Relaxed structures: monolayer GaS on Au(111)

The learned potential PET-MAD placed the sheet on the contact. DFT then relaxed the sheet and the contact's outer planes.

The sheet on a slab of the contact (Au52Ga18S18), relaxed in r2SCAN+rVV10:
88
Lattice="10.7278 0 0 -5.3639 9.2905 0 0 0 28.4955" pbc="T T F"
Au 0 0 7.015
Au 2.888 0.715 7.015
Au 5.777 1.429 7.015
Au 8.665 2.144 7.015
Au 0.825 2.859 7.015
Au 3.713 3.573 7.015
Au 6.602 4.288 7.015
Au -1.238 5.003 7.015
Au 1.65 5.717 7.015
Au 4.539 6.432 7.015
Au -3.301 7.147 7.015
Au -0.413 7.861 7.015
Au 2.476 8.576 7.015
Au 9.077 0.476 9.323
Au 1.238 1.191 9.323
Au 4.126 1.906 9.323
Au 7.014 2.62 9.323
Au -0.825 3.335 9.323
Au 2.063 4.05 9.323
Au 4.951 4.764 9.323
Au -2.888 5.479 9.323
Au 0 6.194 9.323
Au 2.888 6.908 9.323
Au 5.777 7.623 9.323
Au -2.063 8.338 9.323
Au 0.825 9.052 9.323
Au 4.539 0.238 11.597
Au 7.427 0.953 11.597
Au -0.413 1.667 11.597
Au 2.476 2.382 11.597
Au 5.364 3.097 11.597
Au 8.252 3.812 11.597
Au 0.413 4.526 11.597
Au 3.301 5.241 11.597
Au 6.189 5.956 11.597
Au -1.65 6.67 11.597
Au 1.238 7.385 11.597
Au 4.126 8.099 11.597
Au -3.714 8.814 11.597
Au 2.881 0.718 13.909
Au 5.773 1.427 13.929
Au 8.669 2.133 13.909
Au 0.826 2.859 13.891
Au 3.718 3.584 13.914
Au 6.61 4.287 13.916
Au -1.237 5 13.89
Au 1.65 5.72 13.888
Au 4.543 6.438 13.897
Au -3.304 7.147 13.895
Au -0.423 7.86 13.902
Au 2.473 8.57 13.904
Au 5.364 9.287 13.894
S 2.046 1.263 16.893
S 5.622 1.275 16.879
S 9.189 1.285 16.901
S 0.251 4.368 16.91
S 3.825 4.356 16.893
S 7.391 4.373 16.898
S -1.527 7.468 16.909
S 2.048 7.471 16.906
S 5.614 7.464 16.915
Ga 0.257 2.302 17.98
Ga 3.83 2.294 17.978
Ga 7.398 2.31 17.977
Ga -1.539 5.401 17.977
Ga 2.046 5.397 17.977
Ga 5.606 5.396 17.984
Ga -3.319 8.5 17.985
Ga 0.262 8.507 17.979
Ga 3.831 8.509 17.985
Ga 0.253 2.304 20.418
Ga 3.828 2.297 20.421
Ga 7.4 2.306 20.418
Ga -1.537 5.402 20.413
Ga 2.045 5.402 20.413
Ga 5.616 5.397 20.419
Ga -3.324 8.497 20.42
Ga 0.256 8.502 20.417
Ga 3.828 8.502 20.42
S 2.038 1.27 21.496
S 5.617 1.271 21.498
S 9.19 1.276 21.492
S 0.253 4.371 21.485
S 3.827 4.364 21.492
S 7.405 4.369 21.492
S -1.533 7.466 21.489
S 2.041 7.465 21.49
S 5.615 7.463 21.492

The sheet on a slab of the contact (Au65Ga18S18), relaxed in r2SCAN+rVV10:
101
Lattice="10.7278 0 0 -5.3639 9.2905 0 0 0 30.8619" pbc="T T F"
Au 4.539 0.238 7.128
Au 7.427 0.953 7.128
Au -0.413 1.667 7.128
Au 2.476 2.382 7.128
Au 5.364 3.097 7.128
Au 8.252 3.812 7.128
Au 0.413 4.526 7.128
Au 3.301 5.241 7.128
Au 6.189 5.956 7.128
Au -1.65 6.67 7.128
Au 1.238 7.385 7.128
Au 4.126 8.099 7.128
Au -3.714 8.814 7.128
Au 0 0 9.424
Au 2.888 0.715 9.424
Au 5.777 1.429 9.424
Au 8.665 2.144 9.424
Au 0.825 2.859 9.424
Au 3.713 3.573 9.424
Au 6.602 4.288 9.424
Au -1.238 5.003 9.424
Au 1.65 5.717 9.424
Au 4.539 6.432 9.424
Au -3.301 7.147 9.424
Au -0.413 7.861 9.424
Au 2.476 8.576 9.424
Au 9.077 0.476 11.697
Au 1.238 1.191 11.697
Au 4.126 1.906 11.697
Au 7.014 2.62 11.697
Au -0.825 3.335 11.697
Au 2.063 4.05 11.697
Au 4.951 4.764 11.697
Au -2.888 5.479 11.697
Au 0 6.194 11.697
Au 2.888 6.908 11.697
Au 5.777 7.623 11.697
Au -2.063 8.338 11.697
Au 0.825 9.052 11.697
Au 4.539 0.238 13.969
Au 7.427 0.953 13.969
Au -0.413 1.667 13.969
Au 2.476 2.382 13.969
Au 5.364 3.097 13.969
Au 8.252 3.812 13.969
Au 0.413 4.526 13.969
Au 3.301 5.241 13.969
Au 6.189 5.956 13.969
Au -1.65 6.67 13.969
Au 1.238 7.385 13.969
Au 4.126 8.099 13.969
Au -3.714 8.814 13.969
Au 8.657 2.142 16.249
Au 0.003 0.009 16.251
Au 2.897 0.725 16.27
Au 5.779 1.425 16.258
Au 0.822 2.861 16.254
Au 3.714 3.574 16.252
Au 6.59 4.289 16.265
Au -1.25 4.998 16.288
Au 1.654 5.707 16.269
Au 4.541 6.433 16.256
Au -3.301 7.159 16.29
Au -0.403 7.854 16.293
Au 2.483 8.568 16.253
S 0.065 1.5 19.197
S 3.625 1.496 19.194
S 7.209 1.507 19.197
S -1.711 4.607 19.181
S 1.852 4.612 19.194
S 5.434 4.593 19.197
S -3.513 7.679 19.181
S 0.048 7.705 19.179
S 3.633 7.695 19.198
Ga 1.848 2.541 20.276
Ga 5.419 2.531 20.277
Ga 9.006 2.539 20.267
Ga 0.065 5.642 20.275
Ga 3.642 5.631 20.277
Ga 7.222 5.623 20.275
Ga -1.736 8.725 20.275
Ga 1.841 8.732 20.269
Ga 5.427 8.722 20.268
Ga 1.849 2.538 22.711
Ga 5.421 2.533 22.711
Ga 9.002 2.538 22.704
Ga 0.062 5.638 22.712
Ga 3.64 5.631 22.711
Ga 7.218 5.629 22.711
Ga -1.731 8.726 22.712
Ga 1.844 8.729 22.706
Ga 5.429 8.725 22.705
S 0.06 1.501 23.777
S 3.634 1.501 23.786
S 7.214 1.503 23.778
S -1.722 4.599 23.786
S 1.849 4.603 23.785
S 5.428 4.598 23.784
S -3.517 7.692 23.787
S 0.059 7.7 23.789
S 3.636 7.699 23.778
